Relaxed structures: Fm-3m BaO(100) on Cmm2 V2MoO8(100)

5 cells of BaO(100) on 1 of V2MoO8(100), with [011] along [001]; the film is strained by +2.5% and −1.6% in the plane and −0.1% along its normal. The learned potential PET-MAD placed the film on the substrate, for up to three pairs of terminations. DFT then relaxed up to 6 Å on each side of the interface, with the rest of the substrate held and the rest of the film rigid, and the same atoms of each slab alone.

The interface (35 Ba, 13 Mo, 139 O and 26 V atoms), relaxed in r2SCAN+rVV10:
213
Lattice="3.9991 0 0 0 19.1983 0 0 0 56" pbc="T T F"
O 3.486 1.674 7.484
O 3.484 17.525 7.489
O 1.472 3.381 8.024
O 3.727 9.612 8.022
O 1.473 15.827 8.026
O 1.52 0.001 8.058
Mo 3.8 0.003 8.112
O 3.595 5.207 8.202
O 3.597 13.999 8.171
V 3.875 3.482 8.293
V 3.876 15.718 8.288
Mo 3.969 9.612 9.682
O 3.517 0.009 9.877
O 1.554 5.885 9.864
V 3.955 6.003 9.864
O 3.65 7.66 9.854
O 1.689 9.612 9.859
O 3.65 11.565 9.853
V 3.952 13.222 9.855
O 1.55 13.339 9.854
O 3.697 3.394 9.96
O 3.695 15.767 9.962
O 3.665 5.457 11.648
O 3.664 13.741 11.65
O 1.63 19.196 11.683
Mo 3.936 -0.001 11.774
V 0.039 3.548 11.839
O 1.622 3.538 11.809
O 3.606 9.604 11.777
V 0.038 15.648 11.84
O 1.62 15.661 11.813
O 3.609 1.826 11.901
O 3.604 17.372 11.885
O 3.535 0 13.56
O 3.65 4.011 13.56
O 1.577 5.998 13.56
V 3.973 5.99 13.56
O 3.604 7.723 13.56
O 1.603 9.599 13.56
Mo 3.897 9.599 13.56
O 3.604 11.476 13.56
O 1.577 13.2 13.56
V 3.973 13.208 13.56
O 3.65 15.187 13.56
O 1.603 0 15.388
Mo 3.897 0 15.388
O 3.604 1.877 15.388
O 1.577 3.601 15.388
V 3.973 3.609 15.388
O 3.65 5.588 15.388
O 3.535 9.599 15.388
O 3.65 13.61 15.388
O 1.577 15.597 15.388
V 3.973 15.589 15.388
O 3.604 17.322 15.388
O 3.535 0 17.215
O 3.65 4.011 17.215
O 1.577 5.998 17.215
V 3.973 5.99 17.215
O 3.604 7.723 17.215
O 1.603 9.599 17.215
Mo 3.897 9.599 17.215
O 3.604 11.476 17.215
O 1.577 13.2 17.215
V 3.973 13.208 17.215
O 3.65 15.187 17.215
O 1.603 0 19.042
Mo 3.897 0 19.042
O 3.604 1.877 19.042
O 1.577 3.601 19.042
V 3.973 3.609 19.042
O 3.65 5.588 19.042
O 3.535 9.599 19.042
O 3.65 13.61 19.042
O 1.577 15.597 19.042
V 3.973 15.589 19.042
O 3.604 17.322 19.042
O 3.535 0 20.869
O 3.65 4.011 20.869
O 1.577 5.998 20.869
V 3.973 5.99 20.869
O 3.604 7.723 20.869
O 1.603 9.599 20.869
Mo 3.897 9.599 20.869
O 3.604 11.476 20.869
O 1.577 13.2 20.869
V 3.973 13.208 20.869
O 3.65 15.187 20.869
O 1.603 0 22.696
Mo 3.897 0 22.696
O 3.604 1.877 22.696
O 1.577 3.601 22.696
V 3.973 3.609 22.696
O 3.65 5.588 22.696
O 3.535 9.599 22.696
O 3.65 13.61 22.696
O 1.577 15.597 22.696
V 3.973 15.589 22.696
O 3.604 17.322 22.696
O 3.535 0 24.523
O 3.65 4.011 24.523
O 1.577 5.998 24.523
V 3.973 5.99 24.523
O 3.604 7.723 24.523
O 1.603 9.599 24.523
Mo 3.897 9.599 24.523
O 3.604 11.476 24.523
O 1.577 13.2 24.523
V 3.973 13.208 24.523
O 3.65 15.187 24.523
Mo 3.892 0 26.345
O 1.567 3.569 26.323
V 3.98 3.588 26.331
O 3.646 5.548 26.338
O 3.556 9.601 26.334
O 3.647 13.65 26.338
O 1.568 15.629 26.323
V 3.981 15.61 26.331
O 1.596 0 26.372
O 3.585 1.855 26.354
O 3.585 17.344 26.354
V 0.003 6.003 28.102
O 1.602 5.981 28.147
O 3.628 7.691 28.118
O 3.628 11.509 28.118
V 0.003 13.199 28.103
O 1.602 13.219 28.148
O 3.575 0 28.226
O 3.673 3.936 28.163
O 1.62 9.601 28.247
O 3.673 15.263 28.162
Mo 3.9 9.601 28.264
O 3.718 5.604 29.932
O 3.717 13.598 29.932
Mo 3.889 0.002 30.033
O 1.614 3.73 30.048
V 3.968 3.814 30.015
O 3.559 9.598 29.991
V 3.968 15.389 30.015
O 1.614 15.472 30.049
O 1.663 0.001 30.132
O 3.677 1.865 30.094
O 3.677 17.335 30.094
Ba 1.822 6.083 31.74
Ba 1.822 13.118 31.739
O 3.691 3.838 31.832
Ba 1.533 9.6 31.811
O 3.691 15.362 31.832
O 3.666 0.001 31.985
Ba 1.782 1.996 32.077
Ba 1.782 17.206 32.078
O 3.824 7.647 32.314
O 3.823 11.553 32.313
O 1.763 1.863 34.714
O 1.763 17.339 34.715
Ba 3.757 0.001 34.845
Ba 3.766 3.967 34.754
O 1.768 5.614 34.764
Ba 3.693 7.746 34.774
O 1.702 9.601 34.819
Ba 3.693 11.455 34.774
O 1.768 13.587 34.764
Ba 3.766 15.233 34.754
O 3.748 0.001 37.519
Ba 1.749 1.921 37.519
O 3.748 3.841 37.519
Ba 1.749 5.761 37.519
O 3.748 7.681 37.519
Ba 1.749 9.601 37.519
O 3.748 11.52 37.519
Ba 1.749 13.44 37.519
O 3.748 15.36 37.519
Ba 1.749 17.28 37.519
Ba 3.748 0.001 40.274
O 1.749 1.921 40.274
Ba 3.748 3.841 40.274
O 1.749 5.761 40.274
Ba 3.748 7.681 40.274
O 1.749 9.601 40.274
Ba 3.748 11.52 40.274
O 1.749 13.44 40.274
Ba 3.748 15.36 40.274
O 1.749 17.28 40.274
O 3.748 0.001 43.028
Ba 1.749 1.921 43.028
O 3.748 3.841 43.028
Ba 1.749 5.761 43.028
O 3.748 7.681 43.028
Ba 1.749 9.601 43.028
O 3.748 11.52 43.028
Ba 1.749 13.44 43.028
O 3.748 15.36 43.028
Ba 1.749 17.28 43.028
Ba 3.751 0.006 45.799
Ba 3.751 3.846 45.799
Ba 3.751 7.686 45.799
Ba 3.751 11.525 45.799
Ba 3.751 15.365 45.799
O 1.74 1.927 45.858
O 1.74 5.767 45.858
O 1.74 9.606 45.858
O 1.74 13.446 45.858
O 1.74 17.286 45.858
O 3.743 3.833 48.381
O 3.743 7.673 48.381
O 3.743 11.513 48.381
O 3.743 15.352 48.381
O 3.743 19.192 48.381
Ba 1.748 1.921 48.515
Ba 1.748 5.761 48.515
Ba 1.748 9.6 48.515
Ba 1.748 13.44 48.515
Ba 1.748 17.279 48.515

The strained slab of Fm-3m BaO(100) alone (35 Ba and 35 O atoms), relaxed in r2SCAN+rVV10:
70
Lattice="3.9991 0 0 0 19.1983 0 0 0 30.24" pbc="T T F"
Ba 1.754 1.921 6.885
Ba 1.754 5.761 6.885
Ba 1.754 9.601 6.885
Ba 1.754 13.44 6.885
Ba 1.754 17.28 6.885
O 3.751 -0.001 7.019
O 3.751 3.839 7.019
O 3.751 7.679 7.019
O 3.751 11.518 7.019
O 3.751 15.358 7.019
O 1.753 1.923 9.522
O 1.753 5.762 9.522
O 1.753 9.602 9.522
O 1.753 13.442 9.522
O 1.753 17.281 9.522
Ba 3.754 0.001 9.6
Ba 3.754 3.841 9.6
Ba 3.754 7.68 9.6
Ba 3.754 11.52 9.6
Ba 3.754 15.36 9.6
O 3.754 0.001 12.365
Ba 1.755 1.921 12.365
O 3.754 3.84 12.365
Ba 1.755 5.76 12.365
O 3.754 7.68 12.365
Ba 1.755 9.6 12.365
O 3.754 11.52 12.365
Ba 1.755 13.44 12.365
O 3.754 15.359 12.365
Ba 1.755 17.279 12.365
Ba 3.754 0.001 15.12
O 1.755 1.921 15.12
Ba 3.754 3.84 15.12
O 1.755 5.76 15.12
Ba 3.754 7.68 15.12
O 1.755 9.6 15.12
Ba 3.754 11.52 15.12
O 1.755 13.44 15.12
Ba 3.754 15.359 15.12
O 1.755 17.279 15.12
O 3.754 0.001 17.874
Ba 1.755 1.921 17.874
O 3.754 3.84 17.874
Ba 1.755 5.76 17.874
O 3.754 7.68 17.874
Ba 1.755 9.6 17.874
O 3.754 11.52 17.874
Ba 1.755 13.44 17.874
O 3.754 15.359 17.874
Ba 1.755 17.279 17.874
Ba 3.757 0.006 20.645
Ba 3.757 3.846 20.645
Ba 3.757 7.685 20.645
Ba 3.757 11.525 20.645
Ba 3.757 15.365 20.645
O 1.746 1.926 20.704
O 1.746 5.766 20.704
O 1.746 9.606 20.704
O 1.746 13.445 20.704
O 1.746 17.285 20.704
O 3.749 3.833 23.227
O 3.749 7.673 23.227
O 3.749 11.512 23.227
O 3.749 15.352 23.227
O 3.749 19.192 23.227
Ba 1.754 1.92 23.361
Ba 1.754 5.76 23.361
Ba 1.754 9.6 23.361
Ba 1.754 13.439 23.361
Ba 1.754 17.279 23.361
